Computed properties of Sr4Cl3FAt4 (I-42m)

This crystal was built from CaFAt (P4/nmm; itself a constructed crystal) by replacing 75% of the F by Cl in an ordered pattern, then replacing Ca by Mg, then replacing Mg by Sr.

How was it computed?
Structure relaxed by HSE06+D3 in the program VASP. Relaxed separately: r2SCAN+D3(BJ) (our DFT code) and r2SCAN+rVV10+SOC (our DFT code).

Computing times, on virtual CPUs of a shared AMD EPYC server
Method | k-points | One run
HSE06+D3 (VASP) | 2×2×2 | not given
r2SCAN+D3(BJ) (our DFT code) | 4×4×4 | 2.7 min on 1 CPU
r2SCAN+rVV10+SOC (our DFT code) | 4×4×4 | 3.4 min on 8 CPUs
DD-r2SCANH (VASP) | 2×2×2 | not given
One run is the wall time to compute the 12-atom cell from scratch, at fixed geometry with those k-points, plus any analysis of its bands, orbitals and charges, which differs between methods. One run of DD-r2SCANH (VASP) leaves out the run for its permittivity. Semilocal runs correct the energies, forces and stresses of HSE06+D3 (VASP) for a coarse k-mesh, and a single run's time leaves them out.

Spin-orbit coupling splits the 6p bands of At by 2 eV or more, so the gaps, masses and densities of states of a method without it are rough. HSE06+D3 (VASP): In tests on layered crystals, this functional mostly had a layer's own lattice within 1%, but put the layers 2 to 3% too far apart. The HSE06+D3 k-mesh is coarse, which can put its gap about 0.1 eV off.

What does the calculation predict?
Property | HSE06+D3 | r2SCAN+D3(BJ) | r2SCAN+rVV10+SOC
Band gap (eV) | 4.12 | 3.93 | 3.00
Formation energy (eV/atom) | n/a | −2.602 | −2.382
Volume per atom (Å³) | 31.72 | 31.57 | 31.57
Harmonic-mean electron mass (m_e) | n/a | 0.267 | 0.257

In HSE06+D3 the gap is direct; the valence edge is mainly At p; the conduction edge is mainly At s and Sr s. The hybrid DD-r2SCANH in the program VASP disagrees on the band gap, giving 5.23 eV.

What is known of its stability?
At 0 K, HSE06+D3 finds it unstable, with imaginary vibration at the zone centre (down to 32i cm⁻¹).

Where are the atoms?
The crystal is tetragonal (I-42m). Its primitive cell in POSCAR format:
Sr4Cl3FAt4
1.0
-4.7444 4.7444 0
-4.7444 -4.7444 0
4.7444 0 8.4554
Cl F Sr At
3 1 4 4
Direct
0 0 0
0.5 0.5 0
0 0.5 0
0.5 0 0
0.8267 0.8674 0.1941
0.3674 0.3267 0.1941
0.6326 0.1326 0.8059
0.1733 0.6733 0.8059
0.0704 0.0675 0.6379
0.5675 0.5704 0.6379
0.4325 0.9325 0.3621
0.9296 0.4296 0.3621